Computed properties of Mg2CrN3 (C2/c)

Mg2CrN3 was derived from Mg2WN3 (C2/c; itself a constructed crystal) by replacing W by Cr.

The geometry is from r2SCAN (500 eV cutoff) under symmetry constraints. Values from the hybrid HSE06 and PBEsol follow a separate relaxation.

Computing times, on virtual CPUs of a shared AMD EPYC server
Method | k-points | One run
r2SCAN | 7×7×7 | 2.7 min on 1 CPU
PBEsol | 7×7×7 | 90 s on 1 CPU
r2SCAN (second run) | 7×7×7 | 95 s on 1 CPU
HSE06 | 7×7×7 | 70 s on 12 CPUs
PBEsol+DMFT (w2dynamics) | 8×8×8 | not given
One run is the wall time to compute the 12-atom cell from scratch, at fixed geometry with those k-points, plus any analysis of its bands, orbitals and charges, which differs between methods. DMFT's k-points and times are for primitive cells, which can have fewer atoms, and one run covers its bands and all the iterations of its loop.

A machine-learned potential finds that this structure, once disturbed, distorts and gains at least 29 meV per atom. The density of states is a broadened average over interpolated bands, and can be 20% or more from the value at the Fermi level itself. Bulk Mg2CrN3 was computed with parallel spins. At its relaxed geometry under PBEsol, the lower of two antiparallel starts ends about 20 meV per magnetic atom higher, and no other order was tried.

The crystal is monoclinic (C2/c). Its primitive cell in POSCAR format:
Mg2CrN3
1.0
4.6197 -2.9537 -0.0746
4.6197 2.9537 -0.0746
-2.4925 0 4.875
N Mg Cr
6 4 2
Direct
0.8851 0.1149 0.75
0.1149 0.8851 0.25
0.7093 0.5875 0.5629
0.2907 0.4125 0.4371
0.4125 0.2907 0.9371
0.5875 0.7093 0.0629
0.0863 0.2569 0.5817
0.9137 0.7431 0.4183
0.7431 0.9137 0.9183
0.2569 0.0863 0.0817
0.594 0.406 0.75
0.406 0.594 0.25

Property | r2SCAN | HSE06 | PBEsol
Band gap (eV) | 0.27 | 1.24 | 0.00
Formation energy (eV/atom) | −0.827 | −0.578 | −0.732
Spin moment per atom (μB) | 0.17 | 0.17 | 0.17
Volume per atom (Å³) | 11.00 | 10.92 | 10.94
Density of states within 0.4 eV of E_F (states/eV per atom) | n/a | n/a | 0.31

The r2SCAN gap is so narrow that the bands may be crossed or inverted. Dynamical mean-field theory (PBEsol+DMFT in w2dynamics; U = 5.7 eV and J = 0.7 eV on Cr d; a static U of 6 eV on N p) describes the paramagnet at 600 K. Such results depend on U and J, and some true Mott insulators stay metals. The paramagnet is a metal whose quasiparticles are damped, so its mass enhancement is rough. It has a mass enhancement of 3.3 and unscreened d moments of up to 1.0 μB.

At 0 K, PBEsol finds it unstable, with imaginary vibration at the zone centre (down to 130i cm⁻¹).